Relaxed surfaces of TaTi4C4 (C2/m)

Miller indices refer to the conventional cell with roughly a = 10.2 Å, b = 3.1 Å, c = 7.5 Å, beta = 119.5°. A slab's termination, or an adsorbate's site, needn't be the most stable one. Unless it was free, the lattice is the bulk crystal's, which may come from another functional.

A (31-2) slab (20 C, 5 Ta and 20 Ti atoms), relaxed in r2SCAN:
45
Lattice="6.8583 0 0 -0.0242 6.9125 0 0 0 23.8608" pbc="T T F"
C 2.063 0.725 7.484
C 6.135 2.108 7.496
C 0.678 4.845 7.51
C 4.728 6.206 7.51
Ti 2.657 5.689 7.567
Ta 6.853 0.006 7.679
Ti 4.142 1.26 7.669
Ti 1.244 2.772 7.658
Ti 5.54 4.214 7.666
Ti 2.033 0.796 9.67
C 1.376 2.814 9.733
C 5.439 4.186 9.716
C 4.058 1.374 9.752
Ta 6.147 2.083 9.774
Ti 3.436 3.362 9.826
Ti 0.613 4.845 9.763
Ti 4.806 6.248 9.787
C -0.011 6.912 9.755
Ti 1.33 2.869 11.826
Ti 6.79 0.006 11.907
C 3.361 3.459 11.93
Ta 5.458 4.163 11.93
C 0.696 4.867 11.931
C 4.744 6.253 11.907
Ti 4.15 1.409 11.954
C 6.172 2.074 11.954
Ti 2.728 5.458 12.035
Ti 0.622 4.964 14.034
C 0.024 0.04 14.109
C 4.069 1.415 14.106
Ti 6.11 2.079 14.074
Ti 3.444 3.482 14.098
C 5.477 4.141 14.145
C 2.681 5.513 14.127
Ta 4.768 6.244 14.086
Ti 2.048 0.618 14.191
Ti 6.798 0.154 16.192
Ta 4.087 1.408 16.182
Ti 5.376 4.113 16.195
Ti 2.813 5.555 16.203
Ti 1.401 2.638 16.294
C 2.019 0.689 16.377
C 6.188 2.121 16.35
C 3.38 3.481 16.351
C 4.78 6.218 16.365

A (101) slab (20 C, 5 Ta and 20 Ti atoms), relaxed in r2SCAN:
45
Lattice="3.0991 0 0 0 15.4262 0 0 0 23.6859" pbc="T T F"
C 1.55 1.527 7.417
C 1.55 4.615 7.479
C 1.55 7.733 7.472
C 1.55 10.773 7.501
Ti 0 0.19 7.561
Ti 0 3.156 7.588
Ta 0 6.19 7.626
Ti 0 9.17 7.632
Ti 0 12.099 7.578
C 0 12.296 9.619
C 0 15.378 9.618
Ta 1.55 1.548 9.689
C 0 3.119 9.689
Ti 1.55 4.591 9.66
C 0 6.163 9.704
Ti 1.55 7.59 9.732
Ti 1.55 10.885 9.692
Ti 1.55 13.885 9.709
Ti 0 6.295 11.832
C 1.55 7.696 11.818
C 1.55 10.739 11.847
Ta 0 12.317 11.843
C 1.55 13.896 11.839
Ti 0 15.371 11.758
C 1.55 1.512 11.868
Ti 0 2.914 11.854
Ti 0 9.263 11.928
Ti 1.55 1.619 13.954
C 0 3.046 13.982
Ti 1.55 4.618 14.026
C 0 6.089 13.997
Ta 1.55 7.661 13.997
Ti 1.55 10.75 13.976
Ti 1.55 13.75 13.994
C 0 9.256 14.068
C 0 12.339 14.066
Ti 0 0.038 16.054
Ta 0 3.018 16.06
Ti 0 6.053 16.098
Ti 0 9.018 16.125
Ti 0 12.536 16.108
C 1.55 1.475 16.214
C 1.55 4.594 16.207
C 1.55 13.861 16.184
C 1.55 7.682 16.269

A (001) slab (8 C, 2 Ta and 8 Ti atoms), relaxed in r2SCAN:
18
Lattice="3.0991 0 0 -1.5495 5.116 0 0 0 26.5457" pbc="T T F"
Ti 0 4.766 7.545
C 0 0.908 7.957
Ti 1.55 2.304 8.744
C 0 3.689 9.297
Ta 1.55 5.109 10.041
C 1.55 1.426 10.676
Ti 0 2.788 11.235
C 1.549 4.169 12.006
Ti 1.55 0.338 12.57
Ti 1.549 3.402 13.976
C 0 4.688 14.54
Ti 0 0.953 15.31
C 1.549 2.314 15.87
Ta 0 3.747 16.504
C 0 0.052 17.249
Ti 1.55 1.436 17.802
C 0 2.832 18.589
Ti 1.55 4.09 19.001

A (201) slab (16 C, 4 Ta and 16 Ti atoms), relaxed in r2SCAN:
36
Lattice="3.0991 0 0 1.5495 11.0081 0 0 0 26.3795" pbc="T T F"
Ti 1.55 8.552 7.543
C 3.099 7.275 7.725
Ti 1.55 5.729 8.199
C 3.099 4.305 8.298
Ta 1.55 2.839 8.756
C 3.099 1.268 8.907
Ti 3.099 10.868 9.246
C 1.55 9.222 9.459
Ti 3.099 7.846 9.84
Ti 3.099 4.612 10.546
C 1.55 3.206 10.807
Ti 3.099 1.653 11.051
C 1.55 0.211 11.346
Ta 1.55 9.671 11.639
C 3.099 8.113 11.957
Ti 1.55 6.685 12.345
C 3.099 5.13 12.567
Ti 1.55 3.77 12.869
Ti 1.55 0.443 13.51
C 1.55 10.091 13.813
Ti 3.099 8.536 14.034
C 1.55 7.108 14.422
Ta 3.099 5.55 14.741
C 1.55 4.001 15.034
Ti 3.099 2.559 15.328
C 1.55 1.006 15.573
Ti 1.55 10.608 15.834
Ti 1.55 7.375 16.539
C 3.099 5.999 16.92
Ti 1.55 4.352 17.133
C 3.099 2.944 17.472
Ta 1.55 1.374 17.623
C 1.55 10.915 18.082
Ti 3.099 9.491 18.18
C 1.55 7.946 18.655
Ti 3.099 6.668 18.836

A (51-3) slab (28 C, 7 Ta and 28 Ti atoms), relaxed in r2SCAN:
63
Lattice="6.8583 0 0 -0.7244 9.2561 0 0 0 26.0506" pbc="T T F"
Ti 1.168 9.18 7.518
C 6.162 8.579 7.597
C 2.037 7.368 7.867
Ti 4.168 7.889 7.931
C 4.731 5.978 8.271
Ta -0.025 6.664 8.289
Ti 2.669 5.487 8.452
C 0.691 4.66 8.587
Ti 5.528 4.094 8.9
C 6.116 2.085 9.229
Ti 1.25 2.756 9.201
C 2.061 0.734 9.434
Ti 4.144 1.318 9.54
Ta 6.836 0.051 9.704
C 4.039 8.595 9.891
Ti 2.017 8.003 9.979
C -0.005 7.23 10.276
Ti 4.817 6.592 10.463
Ti 0.618 5.221 10.784
C 5.436 4.579 10.89
C 1.376 3.235 11.222
Ti 3.433 3.803 11.188
Ta 6.151 2.531 11.434
Ti 2.02 1.235 11.557
C 4.056 1.847 11.556
C 0.007 0.514 11.889
Ti 4.13 9.13 12.048
Ti -0.086 7.776 12.341
C 4.744 7.114 12.504
Ti 2.725 6.373 12.816
C 0.697 5.763 12.859
Ta 5.458 5.079 13.025
Ti 1.332 3.785 13.235
C 3.36 4.394 13.191
C 6.172 3.043 13.547
Ti 4.144 2.381 13.709
Ti -0.072 1.027 14.003
C 4.775 0.387 14.161
C 0.001 8.31 14.495
Ti 2.037 8.922 14.493
Ta 4.765 7.626 14.617
C 2.681 6.922 14.828
Ti 0.625 6.354 14.863
C 5.48 5.578 15.161
Ti 3.439 4.936 15.267
Ti 6.099 3.565 15.587
C 4.063 2.927 15.774
Ti 2.041 2.154 16.072
C 0.019 1.562 16.159
Ta 4.804 0.85 16.347
Ti -0.087 8.839 16.51
C 2.721 0.167 16.617
Ti 2.807 7.402 16.849
C 4.8 8.072 16.822
Ti 5.388 6.063 17.151
C 3.367 5.498 17.463
Ti 1.389 4.671 17.599
Ta 4.083 3.493 17.761
C 6.185 4.179 17.779
Ti -0.11 2.268 18.119
C 2.02 2.789 18.183
Ti 2.889 0.977 18.533
C 4.753 1.578 18.454

A (20-5) slab (28 C, 7 Ta and 28 Ti atoms), relaxed in r2SCAN:
63
Lattice="3.0991 0 0 -1.5495 22.797 0 0 0 28.7881" pbc="T T F"
Ti 0 5.201 7.649
C 1.55 6.333 8.283
C 0 3.776 9.009
Ti 1.55 10.198 9.007
Ti 0 7.473 9.448
C 0 11.282 9.769
Ta 1.55 4.92 10.063
C 1.55 8.662 10.368
Ti 0 2.504 10.546
Ti 0 15.094 10.515
Ti 1.55 12.39 10.933
C 0 6.122 11.065
C 1.55 16.169 11.274
Ta 0 9.801 11.498
C 1.55 3.392 11.584
C 0 13.554 11.873
Ti 1.55 19.939 11.928
Ti 1.55 7.249 11.981
Ti 0 17.266 12.445
C 1.55 10.989 12.516
Ti 0 4.529 12.57
C 0 21.026 12.66
Ta 1.55 14.694 13.004
C 0 8.337 13.112
Ti 1.55 2.136 13.278
C 1.55 18.42 13.345
Ti 0 12.121 13.458
Ti 1.55 22.172 13.803
Ti 1.55 9.4 14.028
C 0 15.881 14.062
C 0 3.195 14.202
Ta 0 19.604 14.394
C 1.55 13.216 14.586
C 1.55 0.53 14.726
Ti 0 7.011 14.76
Ti 1.55 17.037 14.985
Ti 1.55 4.29 15.33
C 1.55 20.789 15.443
Ti 0 14.276 15.51
C 1.55 8.074 15.676
Ta 0 1.717 15.784
C 0 18.183 16.128
Ti 1.55 11.882 16.218
C 0 5.422 16.272
Ti 0 21.943 16.343
Ti 0 9.162 16.808
C 1.55 2.857 16.915
Ti 1.55 19.269 16.86
C 0 13.02 17.204
Ta 1.55 6.611 17.291
C 0 0.242 17.514
C 1.55 10.29 17.723
Ti 0 4.022 17.855
Ti 1.55 13.908 18.242
Ti 1.55 1.317 18.273
C 0 7.749 18.42
Ta 0 11.492 18.725
C 1.55 5.13 19.019
Ti 1.55 8.939 19.34
Ti 0 6.214 19.781
C 1.55 12.635 19.779
C 0 10.078 20.506
Ti 1.55 11.211 21.139
